Relaxed structures from a DFT study of these cases:
- H2 adsorbed on W(110), with half a layer of O in threefold hollows (2×1)
- the reaction H2 → H* + H* (on the surface's metal atoms) on W(110), with half a layer of O in threefold hollows (2×1)
- the reaction H2 → H* + H* on W(110), with half a layer of O in threefold hollows (2×1)
- the reaction H2 → H* + H* (with one H going to the surface's O) on W(110), with half a layer of O in threefold hollows (2×1)

They can include metastable forms and reference structures, such as a clean host or a free molecule. Learned potentials proposed many of the starting structures, and made any amorphous part.

A slab (H2O8W64), relaxed in r2SCAN+rVV10 with the first 32 atoms held:
74
Lattice="10.9511 0 0 -3.6504 10.3248 0 0 0 22.5" pbc="T T F"
W 0.913 1.291 6
W 3.65 1.291 6
W 6.388 1.291 6
W 9.126 1.291 6
W 0 3.872 6
W 2.738 3.872 6
W 5.476 3.872 6
W 8.213 3.872 6
W -0.913 6.453 6
W 1.825 6.453 6
W 4.563 6.453 6
W 7.301 6.453 6
W -1.825 9.034 6
W 0.913 9.034 6
W 3.65 9.034 6
W 6.388 9.034 6
W 0 0 8.235
W 2.738 0 8.235
W 5.476 0 8.235
W 8.213 0 8.235
W -0.913 2.581 8.235
W 1.825 2.581 8.235
W 4.563 2.581 8.235
W 7.301 2.581 8.235
W -1.825 5.162 8.235
W 0.913 5.162 8.235
W 3.65 5.162 8.235
W 6.388 5.162 8.235
W -2.738 7.744 8.235
W 0 7.744 8.235
W 2.738 7.744 8.235
W 5.476 7.744 8.235
W 0.902 1.301 10.498
W 3.632 1.301 10.461
W 6.378 1.3 10.499
W 9.107 1.302 10.461
W -0.01 3.882 10.499
W 2.72 3.883 10.462
W 5.466 3.882 10.499
W 8.195 3.882 10.461
W -0.923 6.463 10.498
W 1.807 6.464 10.462
W 4.553 6.463 10.499
W 7.283 6.465 10.46
W -1.835 9.044 10.499
W 0.895 9.045 10.461
W 3.64 9.044 10.499
W 6.37 9.046 10.461
W 5.377 0.085 12.663
W 10.853 0.086 12.662
W 1.84 2.558 12.716
W 7.316 2.558 12.716
W 4.464 2.665 12.663
W 9.939 2.666 12.663
W 0.93 5.139 12.717
W 6.405 5.139 12.715
W 3.552 5.248 12.663
W 9.029 5.248 12.662
W 0.015 7.721 12.717
W 5.491 7.72 12.716
W 2.639 7.828 12.664
W 8.115 7.827 12.663
W -0.897 10.301 12.717
W 4.579 10.302 12.717
O 1.335 0.91 13.855
O 6.811 0.91 13.856
O 0.42 3.492 13.855
O 5.895 3.492 13.854
O -0.489 6.073 13.856
O 4.988 6.073 13.856
O -1.405 8.654 13.856
O 4.073 8.654 13.856
H 6.807 5.536 16.026
H 7.457 5.52 16.388

A slab (H2O8W64), relaxed in r2SCAN+rVV10 with the first 32 atoms held:
74
Lattice="10.9511 0 0 -3.6504 10.3248 0 0 0 22.5" pbc="T T F"
W 0.913 1.291 6
W 3.65 1.291 6
W 6.388 1.291 6
W 9.126 1.291 6
W 0 3.872 6
W 2.738 3.872 6
W 5.476 3.872 6
W 8.213 3.872 6
W -0.913 6.453 6
W 1.825 6.453 6
W 4.563 6.453 6
W 7.301 6.453 6
W -1.825 9.034 6
W 0.913 9.034 6
W 3.65 9.034 6
W 6.388 9.034 6
W 0 0 8.235
W 2.738 0 8.235
W 5.476 0 8.235
W 8.213 0 8.235
W -0.913 2.581 8.235
W 1.825 2.581 8.235
W 4.563 2.581 8.235
W 7.301 2.581 8.235
W -1.825 5.162 8.235
W 0.913 5.162 8.235
W 3.65 5.162 8.235
W 6.388 5.162 8.235
W -2.738 7.744 8.235
W 0 7.744 8.235
W 2.738 7.744 8.235
W 5.476 7.744 8.235
W 0.901 1.3 10.503
W 3.634 1.302 10.456
W 6.378 1.299 10.494
W 9.113 1.302 10.463
W -0.012 3.881 10.504
W 2.723 3.883 10.456
W 5.464 3.881 10.489
W 8.2 3.884 10.467
W -0.919 6.46 10.502
W 1.807 6.467 10.459
W 4.55 6.464 10.494
W 7.283 6.466 10.465
W -1.834 9.042 10.503
W 0.893 9.049 10.458
W 3.638 9.046 10.499
W 6.37 9.046 10.461
W 5.377 0.098 12.661
W 10.852 0.086 12.671
W 1.837 2.561 12.709
W 7.287 2.555 12.709
W 4.469 2.684 12.653
W 9.941 2.662 12.69
W 0.921 5.144 12.709
W 6.354 5.147 12.7
W 3.549 5.256 12.661
W 9.016 5.258 12.696
W 0.007 7.718 12.712
W 5.467 7.74 12.709
W 2.632 7.832 12.668
W 8.103 7.842 12.671
W -0.902 10.299 12.716
W 4.575 10.31 12.72
H 8.774 3.548 13.841
O 1.33 0.907 13.858
O 6.803 0.888 13.869
O 0.468 3.487 13.866
O 5.903 3.477 13.873
O -0.427 6.079 13.879
O 4.975 6.09 13.862
H 7.845 6.11 13.851
O -1.392 8.66 13.865
O 4.053 8.661 13.858

A slab (H2O8W64), relaxed in r2SCAN+rVV10 with the first 32 atoms held:
74
Lattice="10.9511 0 0 -3.6504 10.3248 0 0 0 22.5" pbc="T T F"
W 0.913 1.291 6
W 3.65 1.291 6
W 6.388 1.291 6
W 9.126 1.291 6
W 0 3.872 6
W 2.738 3.872 6
W 5.476 3.872 6
W 8.213 3.872 6
W -0.913 6.453 6
W 1.825 6.453 6
W 4.563 6.453 6
W 7.301 6.453 6
W -1.825 9.034 6
W 0.913 9.034 6
W 3.65 9.034 6
W 6.388 9.034 6
W 0 0 8.235
W 2.738 0 8.235
W 5.476 0 8.235
W 8.213 0 8.235
W -0.913 2.581 8.235
W 1.825 2.581 8.235
W 4.563 2.581 8.235
W 7.301 2.581 8.235
W -1.825 5.162 8.235
W 0.913 5.162 8.235
W 3.65 5.162 8.235
W 6.388 5.162 8.235
W -2.738 7.744 8.235
W 0 7.744 8.235
W 2.738 7.744 8.235
W 5.476 7.744 8.235
W 0.903 1.3 10.499
W 3.632 1.302 10.461
W 6.379 1.3 10.499
W 9.108 1.302 10.461
W -0.01 3.882 10.499
W 2.719 3.883 10.461
W 5.466 3.882 10.499
W 8.195 3.883 10.461
W -0.922 6.463 10.499
W 1.807 6.464 10.461
W 4.553 6.463 10.499
W 7.283 6.465 10.46
W -1.835 9.044 10.499
W 0.895 9.046 10.461
W 3.641 9.044 10.499
W 6.37 9.046 10.461
W 5.377 0.084 12.663
W 10.852 0.084 12.663
W 1.84 2.557 12.717
W 7.316 2.557 12.716
W 4.464 2.665 12.663
W 9.94 2.665 12.663
W 0.928 5.138 12.717
W 6.404 5.139 12.715
W 3.551 5.247 12.663
W 9.028 5.247 12.661
W 0.015 7.719 12.717
W 5.491 7.719 12.716
W 2.639 7.827 12.663
W 8.115 7.828 12.663
W -0.897 10.301 12.717
W 4.579 10.301 12.717
O 1.334 0.909 13.856
O 6.81 0.909 13.856
O 0.421 3.49 13.856
O 5.897 3.491 13.855
O -0.492 6.071 13.855
O 4.985 6.071 13.857
O -1.404 8.653 13.855
O 4.072 8.653 13.856
H 6.706 5.612 16.071
H 7.352 5.653 16.437

A slab (H2O8W64), relaxed in r2SCAN+rVV10 with the first 32 atoms held:
74
Lattice="10.9511 0 0 -3.6504 10.3248 0 0 0 22.5" pbc="T T F"
W 0.913 1.291 6
W 3.65 1.291 6
W 6.388 1.291 6
W 9.126 1.291 6
W 0 3.872 6
W 2.738 3.872 6
W 5.476 3.872 6
W 8.213 3.872 6
W -0.913 6.453 6
W 1.825 6.453 6
W 4.563 6.453 6
W 7.301 6.453 6
W -1.825 9.034 6
W 0.913 9.034 6
W 3.65 9.034 6
W 6.388 9.034 6
W 0 0 8.235
W 2.738 0 8.235
W 5.476 0 8.235
W 8.213 0 8.235
W -0.913 2.581 8.235
W 1.825 2.581 8.235
W 4.563 2.581 8.235
W 7.301 2.581 8.235
W -1.825 5.162 8.235
W 0.913 5.162 8.235
W 3.65 5.162 8.235
W 6.388 5.162 8.235
W -2.738 7.744 8.235
W 0 7.744 8.235
W 2.738 7.744 8.235
W 5.476 7.744 8.235
W 0.902 1.299 10.494
W 3.637 1.301 10.464
W 6.376 1.3 10.504
W 9.109 1.303 10.456
W -0.011 3.882 10.489
W 2.724 3.884 10.466
W 5.464 3.88 10.504
W 8.199 3.883 10.457
W -0.926 6.465 10.494
W 1.808 6.466 10.465
W 4.556 6.459 10.503
W 7.283 6.467 10.459
W -1.837 9.046 10.499
W 0.895 9.046 10.461
W 3.642 9.042 10.504
W 6.368 9.049 10.459
W 5.376 0.085 12.672
W 10.852 0.098 12.661
W 1.812 2.555 12.709
W 7.312 2.56 12.71
W 4.465 2.662 12.691
W 9.944 2.683 12.653
W 0.877 5.146 12.699
W 6.396 5.144 12.709
W 3.54 5.258 12.696
W 9.023 5.256 12.661
W -0.009 7.739 12.709
W 5.482 7.718 12.713
W 2.627 7.841 12.672
W 8.107 7.831 12.67
W -0.901 10.309 12.72
W 4.572 10.298 12.717
H 3.297 3.548 13.841
H 2.374 6.119 13.85
O 1.327 0.887 13.869
O 6.804 0.907 13.858
O 0.426 3.477 13.872
O 5.943 3.486 13.867
O -0.5 6.09 13.861
O 5.047 6.078 13.88
O -1.424 8.66 13.858
O 4.084 8.66 13.865

A slab (H2O8W64), relaxed in r2SCAN+rVV10 with the first 32 atoms held:
74
Lattice="10.9511 0 0 -3.6504 10.3248 0 0 0 22.5" pbc="T T F"
W 0.913 1.291 6
W 3.65 1.291 6
W 6.388 1.291 6
W 9.126 1.291 6
W 0 3.872 6
W 2.738 3.872 6
W 5.476 3.872 6
W 8.213 3.872 6
W -0.913 6.453 6
W 1.825 6.453 6
W 4.563 6.453 6
W 7.301 6.453 6
W -1.825 9.034 6
W 0.913 9.034 6
W 3.65 9.034 6
W 6.388 9.034 6
W 0 0 8.235
W 2.738 0 8.235
W 5.476 0 8.235
W 8.213 0 8.235
W -0.913 2.581 8.235
W 1.825 2.581 8.235
W 4.563 2.581 8.235
W 7.301 2.581 8.235
W -1.825 5.162 8.235
W 0.913 5.162 8.235
W 3.65 5.162 8.235
W 6.388 5.162 8.235
W -2.738 7.744 8.235
W 0 7.744 8.235
W 2.738 7.744 8.235
W 5.476 7.744 8.235
W 0.903 1.3 10.5
W 3.633 1.302 10.461
W 6.379 1.3 10.499
W 9.108 1.302 10.461
W -0.01 3.881 10.499
W 2.72 3.883 10.461
W 5.466 3.881 10.5
W 8.195 3.883 10.461
W -0.922 6.463 10.499
W 1.807 6.464 10.461
W 4.554 6.463 10.499
W 7.283 6.464 10.461
W -1.835 9.044 10.499
W 0.895 9.045 10.461
W 3.641 9.044 10.499
W 6.37 9.046 10.461
W 5.377 0.083 12.662
W 10.853 0.083 12.664
W 1.84 2.557 12.716
W 7.317 2.557 12.717
W 4.464 2.664 12.665
W 9.94 2.665 12.664
W 0.928 5.138 12.717
W 6.404 5.138 12.717
W 3.552 5.247 12.661
W 9.028 5.246 12.663
W 0.016 7.719 12.717
W 5.491 7.719 12.717
W 2.64 7.827 12.663
W 8.115 7.827 12.663
W -0.897 10.3 12.715
W 4.579 10.3 12.717
O 1.337 0.909 13.855
O 6.809 0.908 13.856
O 0.422 3.489 13.856
O 5.899 3.491 13.855
O -0.492 6.07 13.856
O 4.984 6.07 13.856
O -1.403 8.652 13.855
O 4.072 8.652 13.856
H 3.781 1.94 16.085
H 3.589 2.659 16.085
